Relaxed structures: P4/mbm V3B2(100) on Pnma BeAl2O4(100)

3 cells of V3B2(100) on 2 of BeAl2O4(100), with [010] along [010]; the film is strained by −2.0% and −4.2% in the plane and +1.3% along its normal. The learned potential PET-MAD placed the film on the substrate, for up to three pairs of terminations. DFT then relaxed up to 6 Å on each side of the interface, with the rest of the substrate held and the rest of the film rigid, and the same atoms of each slab alone.

The interface (32 Al, 24 B, 16 Be, 64 O and 36 V atoms), relaxed in r2SCAN+rVV10:
172
Lattice="0 5.4603 0 -8.8292 0 0 0 0 43.2" pbc="T T F"
O -5.521 0.085 6.872
O -1.106 0.085 6.872
O -5.522 2.645 6.872
O -1.108 2.645 6.872
Al -6.339 4.096 6.887
Al -1.924 4.096 6.887
Be -6.275 1.365 7.442
Be -1.861 1.365 7.442
O -7.775 1.364 7.709
O -3.361 1.364 7.709
O -7.763 4.095 7.809
O -3.348 4.095 7.809
Al -8.785 0.066 8.419
Al -4.371 0.066 8.419
Al -8.785 2.663 8.419
Al -4.37 2.663 8.419
O -5.514 1.365 9.077
O -1.099 1.365 9.077
O -5.372 4.095 9.228
O -0.958 4.095 9.228
Be -6.912 4.094 9.451
Be -2.497 4.094 9.451
O -7.696 2.83 10.007
O -3.281 2.83 10.007
O -7.696 5.359 10.007
O -3.281 5.359 10.007
Al -6.632 1.364 10.556
Al -2.217 1.364 10.556
Al -4.44 4.095 11
Al -0.026 4.095 11
O -5.489 0.083 11.594
O -1.075 0.083 11.594
O -5.489 2.647 11.594
O -1.075 2.647 11.594
O -7.562 1.365 12.279
Be -4.706 1.365 12.255
O -3.148 1.365 12.279
Be -0.291 1.365 12.255
O -7.763 4.095 12.497
O -3.348 4.095 12.497
Al -6.622 0 13.126
Al -2.207 0 13.126
Al -6.622 2.73 13.126
Al -2.207 2.73 13.126
O -5.481 1.365 13.756
O -1.067 1.365 13.756
Be -8.538 4.095 13.997
O -5.681 4.095 13.974
Be -4.123 4.095 13.997
O -1.267 4.095 13.974
O -7.755 2.813 14.658
O -3.34 2.813 14.658
O -7.755 5.377 14.658
O -3.34 5.377 14.658
Al -8.807 1.365 15.259
Al -4.392 1.365 15.259
Al -6.6 4.095 15.682
Al -2.185 4.095 15.682
O -5.547 0.083 16.283
O -1.133 0.083 16.283
O -5.547 2.647 16.283
O -1.133 2.647 16.283
Be -6.331 1.365 16.944
Be -1.916 1.365 16.944
O -7.889 1.365 16.967
O -3.474 1.365 16.967
O -7.688 4.095 17.186
O -3.274 4.095 17.186
Al -4.415 0 17.815
Al 0 0 17.815
Al -4.415 2.73 17.815
Al 0 2.73 17.815
O -5.555 1.365 18.444
O -1.141 1.365 18.444
Be -6.913 4.095 18.686
O -5.355 4.095 18.662
Be -2.499 4.095 18.686
O -0.941 4.095 18.662
O -7.697 2.813 19.347
O -3.282 2.813 19.347
O -7.697 5.377 19.347
O -3.282 5.377 19.347
Al -6.642 1.363 19.955
Al -2.236 1.363 19.961
Al -4.43 4.097 20.362
Al -0.024 4.098 20.368
O -5.482 0.087 20.977
O -1.07 0.076 20.99
O -5.483 2.647 20.97
O -1.066 2.647 20.986
Be -4.704 1.367 21.628
Be -0.298 1.362 21.614
O -7.566 1.371 21.676
O -3.143 1.359 21.667
O -3.315 4.087 21.847
O -7.753 4.127 21.866
Al -2.207 2.738 22.535
Al -6.608 2.757 22.508
Al -6.599 5.459 22.54
Al -2.203 5.432 22.555
O -5.518 1.373 23.135
O -1.095 1.356 23.139
Be -8.498 4.129 23.308
O -5.688 4.091 23.341
Be -4.153 4.103 23.271
O -1.22 4.067 23.419
O -3.462 2.793 23.961
O -7.796 2.853 24.006
O -3.423 5.361 23.967
O -7.796 5.398 24.083
Al -8.733 1.411 24.489
Al -4.381 1.32 24.568
V -6.596 3.923 25.537
V -0.823 3.83 25.591
V -3.336 3.906 25.666
B -6.31 1.829 26.36
B -0.572 1.822 26.414
B -3.563 1.799 26.55
V -7.888 0.18 26.746
V -2.04 0.224 26.785
V -4.955 0.172 26.86
V -7.905 2.941 27.522
V -4.968 2.981 27.604
V -2.033 2.954 27.572
B -6.459 4.517 27.913
B -3.479 4.529 27.948
B -0.549 4.519 27.899
V -6.44 1.172 28.57
V -3.504 1.171 28.639
V -0.54 1.174 28.575
B -6.455 3.301 29.208
B -3.495 3.31 29.239
B -0.547 3.308 29.213
V -7.913 4.902 29.598
V -4.976 4.897 29.629
V -2.015 4.902 29.612
V -7.911 2.174 30.449
V -4.971 2.178 30.457
V -2.02 2.175 30.456
B -6.447 0.583 30.82
B -3.494 0.579 30.839
B -0.549 0.581 30.821
V -6.44 3.92 31.469
V -3.497 3.92 31.469
V -0.554 3.92 31.469
B -6.441 1.796 32.109
B -3.498 1.796 32.109
B -0.555 1.796 32.109
V -7.913 0.193 32.484
V -4.97 0.193 32.484
V -2.026 0.193 32.484
V -7.912 2.939 33.312
V -4.969 2.939 33.312
V -2.026 2.939 33.312
B -6.441 4.532 33.741
B -3.498 4.532 33.741
B -0.554 4.532 33.741
V -6.439 1.187 34.312
V -3.496 1.187 34.312
V -0.553 1.187 34.312
B -6.44 3.279 34.978
B -3.497 3.279 34.978
B -0.554 3.279 34.978
V -7.914 4.869 35.411
V -4.971 4.869 35.411
V -2.027 4.869 35.411
V -7.913 2.13 36.162
V -4.97 2.13 36.162
V -2.027 2.13 36.162
B -6.441 0.659 36.392
B -3.498 0.659 36.392
B -0.554 0.659 36.392

The strained slab of P4/mbm V3B2(100) alone (24 B and 36 V atoms), relaxed in r2SCAN+rVV10:
60
Lattice="0 5.4603 0 -8.8292 0 0 0 0 24" pbc="T T F"
V -6.468 3.803 6.654
V -3.525 3.803 6.654
V -0.582 3.803 6.654
B -6.467 1.763 7.373
B -3.524 1.763 7.373
B -0.581 1.763 7.373
V -7.939 0.189 7.629
V -4.996 0.189 7.629
V -2.053 0.189 7.629
V -7.939 2.921 8.48
V -4.996 2.921 8.479
V -2.053 2.921 8.479
B -6.467 4.512 8.833
B -3.524 4.512 8.833
B -0.581 4.512 8.833
V -6.467 1.149 9.524
V -3.524 1.149 9.524
V -0.581 1.149 9.524
B -6.467 3.293 10.147
B -3.524 3.293 10.147
B -0.581 3.293 10.147
V -7.939 4.889 10.518
V -4.996 4.889 10.518
V -2.053 4.889 10.518
V -7.939 2.163 11.374
V -4.996 2.163 11.374
V -2.053 2.163 11.374
B -6.467 0.564 11.746
B -3.524 0.564 11.746
B -0.581 0.564 11.746
V -6.467 3.906 12.39
V -3.524 3.906 12.39
V -0.581 3.906 12.39
B -6.468 1.781 13.029
B -3.525 1.781 13.029
B -0.582 1.781 13.029
V -7.939 0.178 13.405
V -4.997 0.178 13.405
V -2.053 0.178 13.405
V -7.939 2.925 14.232
V -4.996 2.925 14.232
V -2.053 2.925 14.232
B -6.468 4.517 14.662
B -3.524 4.517 14.662
B -0.581 4.517 14.662
V -6.466 1.173 15.232
V -3.523 1.173 15.232
V -0.58 1.173 15.232
B -6.467 3.265 15.899
B -3.524 3.265 15.899
B -0.581 3.265 15.899
V -7.941 4.854 16.332
V -4.997 4.854 16.332
V -2.054 4.854 16.332
V -7.94 2.115 17.082
V -4.997 2.115 17.082
V -2.054 2.115 17.082
B -6.468 0.645 17.313
B -3.525 0.645 17.313
B -0.581 0.645 17.313

The interface (32 Al, 24 B, 16 Be, 64 O and 36 V atoms), relaxed in r2SCAN+rVV10:
172
Lattice="0 5.4603 0 -8.8292 0 0 0 0 43.2" pbc="T T F"
O -5.521 0.085 6.943
O -1.106 0.085 6.943
O -5.522 2.645 6.944
O -1.108 2.645 6.944
Al -6.339 4.096 6.959
Al -1.924 4.096 6.959
Be -6.275 1.365 7.514
Be -1.861 1.365 7.514
O -7.775 1.364 7.78
O -3.361 1.364 7.78
O -7.763 4.095 7.881
O -3.348 4.095 7.881
Al -8.785 0.066 8.491
Al -4.371 0.066 8.491
Al -8.785 2.663 8.49
Al -4.37 2.663 8.49
O -5.514 1.365 9.149
O -1.099 1.365 9.149
O -5.372 4.095 9.299
O -0.958 4.095 9.299
Be -6.912 4.094 9.522
Be -2.497 4.094 9.522
O -7.696 2.83 10.079
O -3.281 2.83 10.079
O -7.696 5.359 10.079
O -3.281 5.359 10.079
Al -6.632 1.364 10.628
Al -2.217 1.364 10.628
Al -4.44 4.095 11.071
Al -0.026 4.095 11.071
O -5.489 0.083 11.666
O -1.075 0.083 11.666
O -5.489 2.647 11.666
O -1.075 2.647 11.666
Be -4.706 1.365 12.327
Be -0.291 1.365 12.327
O -7.562 1.365 12.351
O -3.148 1.365 12.351
O -7.763 4.095 12.569
O -3.348 4.095 12.569
Al -6.622 0 13.198
Al -2.207 0 13.198
Al -6.622 2.73 13.198
Al -2.207 2.73 13.198
O -5.481 1.365 13.827
O -1.067 1.365 13.827
O -5.681 4.095 14.045
O -1.267 4.095 14.045
Be -8.538 4.095 14.069
Be -4.123 4.095 14.069
O -7.755 2.813 14.73
O -3.34 2.813 14.73
O -7.755 5.377 14.73
O -3.34 5.377 14.73
Al -8.807 1.365 15.331
Al -4.392 1.365 15.331
Al -6.6 4.095 15.754
Al -2.185 4.095 15.754
O -5.547 0.083 16.355
O -1.133 0.083 16.355
O -5.547 2.647 16.355
O -1.133 2.647 16.355
O -7.889 1.365 17.039
Be -6.331 1.365 17.016
O -3.474 1.365 17.039
Be -1.916 1.365 17.016
O -7.688 4.095 17.257
O -3.274 4.095 17.257
Al -4.415 0 17.887
Al 0 0 17.887
Al -4.415 2.73 17.887
Al 0 2.73 17.887
O -5.555 1.365 18.516
O -1.141 1.365 18.516
O -5.355 4.095 18.734
O -0.941 4.095 18.734
Be -6.913 4.095 18.758
Be -2.499 4.095 18.758
O -7.697 2.813 19.419
O -3.282 2.813 19.419
O -7.697 5.377 19.419
O -3.282 5.377 19.419
Al -6.641 1.359 20.02
Al -2.239 1.361 20.041
Al -4.43 4.11 20.436
Al -0.027 4.105 20.442
O -5.484 0.096 21.012
O -5.466 2.647 21.022
O -1.076 0.084 21.071
O -1.082 2.656 21.065
O -7.568 1.373 21.73
Be -4.707 1.356 21.696
Be -0.298 1.374 21.661
O -3.146 1.354 21.765
O -7.77 4.137 21.929
O -3.302 4.138 21.945
Al -6.566 2.773 22.545
Al -2.235 2.744 22.623
Al -6.607 5.451 22.587
Al -2.192 5.438 22.673
O -5.515 1.346 23.174
O -1.115 1.364 23.224
O -5.647 4.127 23.319
Be -4.141 4.121 23.343
Be -8.52 4.097 23.405
O -1.252 4.046 23.538
O -7.732 2.8 23.954
O -3.546 2.803 24.005
O -7.812 5.349 24.175
O -3.433 5.372 24.229
Al -8.676 1.408 24.462
Al -4.446 1.366 24.668
V -7.286 3.678 25.802
V -1.408 3.666 25.786
V -4.261 3.804 25.82
B -5.752 2.224 26.213
B -8.796 2.174 26.346
B -2.83 2.235 26.375
V -2.817 0.097 26.614
V -8.73 0.032 26.719
V -5.843 0.097 26.739
B -5.784 3.456 27.412
B -8.745 3.435 27.458
B -2.846 3.483 27.483
V -7.249 1.825 27.835
V -4.321 1.829 27.831
V -1.391 1.82 27.893
V -7.259 4.568 28.647
V -4.323 4.579 28.651
V -1.373 4.577 28.652
B -8.727 0.683 29.036
B -5.788 0.685 29.027
B -2.858 0.678 29.026
V -8.735 2.818 29.684
V -5.786 2.821 29.676
V -2.852 2.816 29.692
B -8.733 4.939 30.314
B -5.791 4.939 30.308
B -2.849 4.941 30.31
V -7.261 1.079 30.68
V -4.322 1.079 30.679
V -1.376 1.077 30.688
V -7.262 3.808 31.55
V -4.319 3.808 31.55
V -1.376 3.808 31.55
B -8.734 2.213 31.927
B -5.791 2.213 31.927
B -2.848 2.213 31.927
V -8.735 0.09 32.549
V -5.791 0.09 32.549
V -2.848 0.09 32.549
B -8.734 3.423 33.217
B -5.791 3.423 33.217
B -2.848 3.423 33.217
V -7.262 1.841 33.571
V -4.319 1.841 33.571
V -1.376 1.841 33.571
V -7.263 4.562 34.391
V -4.319 4.562 34.391
V -1.376 4.562 34.391
B -8.734 0.747 34.767
B -5.791 0.747 34.767
B -2.848 0.747 34.767
V -8.735 2.841 35.577
V -5.792 2.841 35.577
V -2.849 2.841 35.577
B -8.735 4.975 35.966
B -5.792 4.975 35.966
B -2.849 4.975 35.966
V -7.263 0.946 36.343
V -4.32 0.946 36.343
V -1.377 0.946 36.343

The strained slab of P4/mbm V3B2(100) alone (24 B and 36 V atoms), relaxed in r2SCAN+rVV10:
60
Lattice="0 5.4603 0 -8.8292 0 0 0 0 24" pbc="T T F"
V -7.293 3.693 6.765
V -4.35 3.694 6.766
V -1.407 3.693 6.765
B -8.764 2.269 7.144
B -5.821 2.269 7.144
B -2.878 2.269 7.144
V -8.764 0.092 7.542
V -5.821 0.092 7.542
V -2.878 0.092 7.542
B -8.764 3.483 8.357
B -5.821 3.483 8.357
B -2.878 3.483 8.357
V -7.293 1.819 8.701
V -4.35 1.819 8.701
V -1.407 1.819 8.701
V -7.293 4.584 9.532
V -4.35 4.584 9.532
V -1.407 4.584 9.532
B -8.764 0.695 9.899
B -5.821 0.695 9.899
B -2.878 0.695 9.899
V -8.764 2.825 10.553
V -5.821 2.825 10.553
V -2.878 2.825 10.553
B -8.764 4.951 11.183
B -5.821 4.951 11.183
B -2.878 4.951 11.183
V -7.293 1.092 11.558
V -4.349 1.092 11.558
V -1.407 1.092 11.558
V -7.293 3.818 12.425
V -4.349 3.818 12.425
V -1.407 3.818 12.425
B -8.764 2.224 12.802
B -5.821 2.224 12.802
B -2.878 2.224 12.802
V -8.765 0.101 13.424
V -5.822 0.101 13.424
V -2.878 0.101 13.424
B -8.764 3.433 14.091
B -5.821 3.433 14.091
B -2.878 3.433 14.091
V -7.292 1.851 14.446
V -4.349 1.851 14.446
V -1.406 1.851 14.446
V -7.293 4.572 15.266
V -4.35 4.572 15.266
V -1.407 4.572 15.266
B -8.764 0.757 15.642
B -5.821 0.757 15.642
B -2.878 0.757 15.642
V -8.765 2.851 16.452
V -5.822 2.851 16.452
V -2.879 2.851 16.452
B -8.765 4.986 16.841
B -5.822 4.986 16.841
B -2.879 4.986 16.841
V -7.293 0.957 17.218
V -4.35 0.957 17.218
V -1.407 0.957 17.218

The interface (32 Al, 24 B, 16 Be, 64 O and 36 V atoms), relaxed in r2SCAN+rVV10:
172
Lattice="0 5.4603 0 -8.8292 0 0 0 0 43.2" pbc="T T F"
O -5.521 0.085 6.783
O -1.106 0.085 6.783
O -5.522 2.645 6.784
O -1.108 2.645 6.784
Al -6.339 4.096 6.799
Al -1.924 4.096 6.799
Be -6.275 1.365 7.354
Be -1.861 1.365 7.354
O -7.775 1.364 7.62
O -3.361 1.364 7.62
O -7.763 4.095 7.721
O -3.348 4.095 7.721
Al -8.785 0.066 8.331
Al -4.371 0.066 8.331
Al -8.785 2.663 8.33
Al -4.37 2.663 8.33
O -5.514 1.365 8.989
O -1.099 1.365 8.989
O -5.372 4.095 9.14
O -0.958 4.095 9.14
Be -6.912 4.094 9.363
Be -2.497 4.094 9.363
O -7.696 2.83 9.919
O -3.281 2.83 9.919
O -7.696 5.359 9.919
O -3.281 5.359 9.919
Al -6.632 1.364 10.468
Al -2.217 1.364 10.468
Al -4.44 4.095 10.912
Al -0.026 4.095 10.912
O -5.489 0.083 11.506
O -1.075 0.083 11.506
O -5.489 2.647 11.506
O -1.075 2.647 11.506
O -7.562 1.365 12.191
Be -4.706 1.365 12.167
O -3.148 1.365 12.191
Be -0.291 1.365 12.167
O -7.763 4.095 12.409
O -3.348 4.095 12.409
Al -6.622 0 13.038
Al -2.207 0 13.038
Al -6.622 2.73 13.038
Al -2.207 2.73 13.038
O -5.481 1.365 13.667
O -1.067 1.365 13.667
Be -8.538 4.095 13.909
O -5.681 4.095 13.886
Be -4.123 4.095 13.909
O -1.267 4.095 13.886
O -7.755 2.813 14.57
O -3.34 2.813 14.57
O -7.755 5.377 14.57
O -3.34 5.377 14.57
Al -8.807 1.365 15.171
Al -4.392 1.365 15.171
Al -6.6 4.095 15.594
Al -2.185 4.095 15.594
O -5.547 0.083 16.195
O -1.133 0.083 16.195
O -5.547 2.647 16.195
O -1.133 2.647 16.195
O -7.889 1.365 16.879
Be -6.331 1.365 16.856
O -3.474 1.365 16.879
Be -1.916 1.365 16.856
O -7.688 4.095 17.097
O -3.274 4.095 17.097
Al -4.415 0 17.727
Al 0 0 17.727
Al -4.415 2.73 17.727
Al 0 2.73 17.727
O -5.555 1.365 18.356
O -1.141 1.365 18.356
Be -6.913 4.095 18.598
O -5.355 4.095 18.574
Be -2.499 4.095 18.598
O -0.941 4.095 18.574
O -7.697 2.813 19.259
O -3.282 2.813 19.259
O -7.697 5.377 19.259
O -3.282 5.377 19.259
Al -6.643 1.365 19.852
Al -2.234 1.368 19.872
Al -4.434 4.088 20.287
Al -0.027 4.074 20.277
O -5.484 0.079 20.848
O -1.067 0.076 20.894
O -5.472 2.622 20.852
O -1.096 2.635 20.886
Be -4.707 1.35 21.504
Be -0.293 1.37 21.494
O -7.567 1.351 21.57
O -3.149 1.353 21.627
O -7.77 4.017 21.764
O -3.328 4.124 21.831
Al -6.596 2.731 22.414
Al -6.597 5.386 22.378
Al -2.152 5.425 22.45
Al -2.222 2.749 22.493
O -5.523 1.337 22.998
O -1.106 1.371 23.059
O -5.626 4.063 23.127
Be -8.537 4.055 23.256
Be -4.126 4.076 23.277
O -1.252 4.072 23.292
O -7.763 5.337 23.787
O -7.79 2.779 24.046
O -3.474 2.832 24.006
O -3.372 5.451 24.08
Al -8.695 1.271 24.321
Al -4.489 1.418 24.428
B -3.112 0.076 25.61
V -7.451 4.139 25.745
B -5.927 0.076 25.874
B -0.191 0.049 25.971
V -1.568 3.943 26.006
V -4.578 3.863 26.07
V -7.477 1.279 26.918
V -4.555 1.298 26.933
V -1.625 1.308 26.86
B -0.131 2.926 27.247
B -6.039 2.904 27.269
B -3.064 2.877 27.289
V -3.067 4.976 27.825
V -6.046 4.986 27.949
V -0.131 4.99 27.962
B -3.069 1.642 28.53
B -6.032 1.665 28.539
B -0.139 1.667 28.504
V -7.498 3.25 28.913
V -1.608 3.247 28.919
V -4.548 3.251 28.922
V -7.495 0.536 29.774
V -4.544 0.535 29.756
V -1.611 0.537 29.758
B -3.077 4.392 30.134
B -6.021 4.388 30.156
B -0.138 4.388 30.158
V -6.019 2.26 30.787
V -3.079 2.258 30.783
V -0.139 2.259 30.782
B -6.023 0.141 31.43
B -3.079 0.141 31.43
B -0.137 0.141 31.43
V -7.494 4.003 31.8
V -4.551 4.003 31.8
V -1.607 4.003 31.8
V -7.494 1.274 32.645
V -4.55 1.274 32.645
V -1.607 1.274 32.645
B -6.022 2.867 33.029
B -3.079 2.867 33.029
B -0.136 2.867 33.029
V -6.023 5.002 33.653
V -3.08 5.002 33.653
V -0.137 5.002 33.653
B -6.023 1.633 34.34
B -3.08 1.633 34.34
B -0.137 1.633 34.34
V -7.495 3.217 34.698
V -4.551 3.217 34.698
V -1.608 3.217 34.698
V -7.495 0.501 35.523
V -4.552 0.501 35.523
V -1.609 0.501 35.523
B -6.023 4.408 35.776
B -3.08 4.408 35.776
B -0.137 4.408 35.776
V -6.021 2.417 36.496
V -3.078 2.417 36.496
V -0.135 2.417 36.496

The strained slab of P4/mbm V3B2(100) alone (24 B and 36 V atoms), relaxed in r2SCAN+rVV10:
60
Lattice="0 5.4603 0 -8.8292 0 0 0 0 24" pbc="T T F"
B -6.051 0.01 6.663
B -3.108 0.01 6.663
B -0.165 0.01 6.663
V -7.523 3.998 6.912
V -4.58 3.998 6.912
V -1.637 3.998 6.912
V -7.523 1.236 7.649
V -4.58 1.236 7.649
V -1.637 1.236 7.649
B -6.051 2.838 8.079
B -3.108 2.838 8.079
B -0.165 2.838 8.079
V -6.051 4.921 8.759
V -3.108 4.921 8.759
V -0.165 4.921 8.759
B -6.051 1.589 9.317
B -3.108 1.589 9.316
B -0.165 1.589 9.317
V -7.523 3.171 9.745
V -4.58 3.171 9.745
V -1.637 3.171 9.745
V -7.523 0.473 10.572
V -4.58 0.473 10.572
V -1.637 0.473 10.572
B -6.051 4.318 10.972
B -3.108 4.318 10.972
B -0.165 4.318 10.972
V -6.051 2.189 11.608
V -3.108 2.189 11.608
V -0.165 2.189 11.608
B -6.052 0.075 12.249
B -3.109 0.075 12.249
B -0.166 0.075 12.249
V -7.523 3.937 12.619
V -4.58 3.937 12.619
V -1.637 3.937 12.619
V -7.523 1.208 13.463
V -4.58 1.208 13.463
V -1.636 1.208 13.463
B -6.051 2.801 13.847
B -3.108 2.801 13.847
B -0.165 2.801 13.847
V -6.052 4.936 14.471
V -3.109 4.936 14.471
V -0.166 4.936 14.471
B -6.052 1.567 15.158
B -3.109 1.567 15.158
B -0.166 1.567 15.158
V -7.524 3.151 15.517
V -4.581 3.151 15.517
V -1.637 3.151 15.517
V -7.524 0.435 16.341
V -4.581 0.435 16.341
V -1.638 0.435 16.341
B -6.052 4.342 16.594
B -3.109 4.342 16.594
B -0.166 4.342 16.594
V -6.051 2.351 17.315
V -3.107 2.351 17.315
V -0.164 2.351 17.315
